Relaxed structures: Fm-3m Xe(111) on P-3m1 SrMg2As2(0001)

7 cells of Xe(111) on 7 of SrMg2As2(0001), with [1-32] along [5-4-10]; the film is strained by +1.7% and +1.7% in the plane and −0.6% along its normal. The learned potential PET-MAD placed the film on the substrate, for up to three pairs of terminations. DFT then relaxed up to 6 Å on each side of the interface, with the rest of the substrate held and the rest of the film rigid, and the same atoms of each slab alone.

The interface (As42Mg42Sr21Xe42), relaxed in r2SCAN+rVV10:
147
Lattice="-2.201 11.4367 0 -8.804 -7.6245 0 0 0 56" pbc="T T F"
Mg -8.808 -2.538 7.309
Mg -4.406 -2.538 7.309
Mg -6.607 1.274 7.309
Mg -2.205 1.274 7.309
Mg -8.808 5.087 7.309
Mg -4.406 5.087 7.309
Mg -2.205 8.899 7.309
As -8.807 -5.081 7.895
As -6.606 -1.269 7.895
As -2.204 -1.269 7.895
As -8.807 2.544 7.895
As -4.405 2.544 7.895
As -6.606 6.356 7.895
As -2.204 6.356 7.895
Sr -8.803 -7.62 9.906
Sr -6.602 -3.808 9.906
Sr -8.803 0.004 9.906
Sr -4.401 0.004 9.906
Sr -6.602 3.816 9.906
Sr -2.2 3.816 9.906
Sr -4.401 7.629 9.906
As -8.804 -2.542 11.825
As -4.402 -2.541 11.825
As -6.603 1.271 11.825
As -2.201 1.271 11.825
As -8.804 5.083 11.825
As -4.402 5.083 11.825
As -2.201 8.895 11.825
Mg -8.804 -5.083 12.632
Mg -6.603 -1.271 12.632
Mg -2.201 -1.271 12.632
Mg -8.804 2.542 12.632
Mg -4.402 2.541 12.632
Mg -6.603 6.354 12.632
Mg -2.201 6.354 12.632
Mg -8.804 -2.542 14.53
Mg -4.402 -2.541 14.53
Mg -6.603 1.271 14.53
Mg -2.201 1.271 14.53
Mg -8.804 5.083 14.53
Mg -4.402 5.083 14.53
Mg -2.201 8.895 14.53
As -8.804 -5.083 15.337
As -6.603 -1.271 15.337
As -2.201 -1.271 15.337
As -8.804 2.542 15.337
As -4.402 2.541 15.337
As -6.603 6.354 15.337
As -2.201 6.354 15.337
Sr -6.603 -3.812 17.275
Sr -8.804 0 17.275
Sr -4.402 0 17.275
Sr 0 0 17.275
Sr -6.603 3.812 17.275
Sr -2.201 3.812 17.275
Sr -4.402 7.625 17.275
As -8.804 -2.542 19.214
As -4.402 -2.541 19.214
As -6.603 1.271 19.214
As -2.201 1.271 19.214
As -8.804 5.083 19.214
As -4.402 5.083 19.214
As -2.201 8.895 19.214
Mg -8.804 -5.083 20.02
Mg -6.603 -1.271 20.02
Mg -2.201 -1.271 20.02
Mg -8.804 2.542 20.02
Mg -4.402 2.541 20.02
Mg -6.603 6.354 20.02
Mg -2.201 6.354 20.02
Mg -8.804 -2.542 21.919
Mg -4.402 -2.541 21.919
Mg -6.603 1.271 21.919
Mg -2.201 1.271 21.919
Mg -8.804 5.083 21.919
Mg -4.402 5.083 21.919
Mg -2.201 8.895 21.919
As -8.804 -5.084 22.727
As -6.603 -1.271 22.726
As -2.201 -1.271 22.727
As -8.804 2.541 22.725
As -4.403 2.541 22.727
As -6.603 6.353 22.727
As -2.2 6.354 22.726
Sr -6.603 -3.814 24.66
Sr -8.804 0.002 24.665
Sr -4.406 -0.002 24.661
Sr -11.003 3.807 24.663
Sr -6.607 3.809 24.663
Sr -2.202 3.812 24.658
Sr -4.401 7.624 24.661
As -8.799 -2.547 26.669
As -4.405 -2.544 26.679
As -6.606 1.272 26.677
As -2.206 1.267 26.667
As -8.806 5.077 26.673
As -4.4 5.086 26.672
As -2.201 8.891 26.676
Mg -8.805 -5.088 27.26
Mg -6.603 -1.271 27.274
Mg -2.202 -1.276 27.269
Mg -8.807 2.539 27.293
Mg -4.404 2.542 27.264
Mg -6.606 6.351 27.265
Mg -2.197 6.35 27.27
Xe -6.284 -4.549 30.847
Xe -5.66 -0.275 30.838
Xe -9.091 2.499 30.782
Xe -4.416 8.487 30.825
Xe -9.819 -1.831 30.905
Xe -5.064 4.051 30.924
Xe -1.538 1.404 30.965
Xe -8.797 -4.231 34.441
Xe -4.697 -2.602 34.419
Xe -8.159 0.139 34.402
Xe -4.08 1.731 34.442
Xe -7.561 4.475 34.396
Xe -3.464 6.105 34.41
Xe -2.794 10.484 34.411
Xe -7.859 -6.594 37.932
Xe -7.23 -2.237 37.932
Xe -3.142 -0.603 37.932
Xe -6.601 2.12 37.932
Xe -2.513 3.754 37.932
Xe -5.972 6.477 37.932
Xe -1.885 8.111 37.932
Xe -6.287 -4.597 41.444
Xe -9.745 -1.874 41.444
Xe -5.658 -0.24 41.444
Xe -1.57 1.394 41.444
Xe -9.116 2.483 41.444
Xe -5.029 4.117 41.444
Xe -4.4 8.474 41.444
Xe -8.827 -4.246 45.026
Xe -4.74 -2.612 45.026
Xe -8.199 0.111 45.026
Xe -4.111 1.745 45.026
Xe -7.57 4.468 45.026
Xe -3.482 6.102 45.026
Xe -2.853 10.459 45.026
Xe -7.843 -6.616 48.625
Xe -7.214 -2.26 48.625
Xe -3.126 -0.626 48.625
Xe -6.585 2.097 48.625
Xe -2.497 3.731 48.625
Xe -5.956 6.454 48.625
Xe -1.869 8.088 48.625

The strained slab of Fm-3m Xe(111) alone (Xe42), relaxed in r2SCAN+rVV10:
42
Lattice="-2.201 11.4367 0 -8.804 -7.6245 0 0 0 32" pbc="T T F"
Xe -6.274 -4.614 7.076
Xe -9.73 -1.895 7.075
Xe -5.664 -0.248 7.07
Xe -1.579 1.381 7.08
Xe -9.124 2.481 7.084
Xe -5.02 4.098 7.082
Xe -4.391 8.451 7.072
Xe -8.787 -4.246 10.66
Xe -4.708 -2.607 10.655
Xe -8.171 0.125 10.656
Xe -4.083 1.749 10.663
Xe -7.529 4.472 10.666
Xe -3.436 6.102 10.657
Xe -2.829 10.466 10.66
Xe -7.804 -6.596 14.237
Xe -7.175 -2.24 14.237
Xe -3.087 -0.606 14.237
Xe -6.546 2.117 14.237
Xe -2.458 3.751 14.237
Xe -5.917 6.474 14.237
Xe -1.829 8.108 14.237
Xe -6.231 -4.599 17.749
Xe -9.69 -1.876 17.749
Xe -5.603 -0.243 17.749
Xe -1.515 1.391 17.749
Xe -9.061 2.48 17.749
Xe -4.974 4.114 17.749
Xe -4.345 8.471 17.749
Xe -8.772 -4.248 21.331
Xe -4.685 -2.615 21.331
Xe -8.143 0.108 21.331
Xe -4.056 1.742 21.331
Xe -7.515 4.465 21.331
Xe -3.427 6.099 21.331
Xe -2.798 10.456 21.331
Xe -7.788 -6.619 24.93
Xe -7.159 -2.263 24.93
Xe -3.071 -0.629 24.93
Xe -6.53 2.094 24.93
Xe -2.442 3.728 24.93
Xe -5.901 6.451 24.93
Xe -1.814 8.085 24.93
